Relaxed crystal structures

MnSe2O5 (C2/c), relaxed in r2SCAN+U:
{"group": "C2/c", "cell": {"a": 8.039, "b": 10.951, "c": 5.881, "beta": 118.28}, "sites": [["Mn", "4e", 0, 0.0815, 0.25], ["Se", "8f", 0.1492, 0.3577, 0.1217], ["O", "4e", 0, 0.4203, 0.25], ["O", "8f", 0.154, 0.0663, 0.6712], ["O", "8f", 0.1901, 0.2146, 0.2282]]}
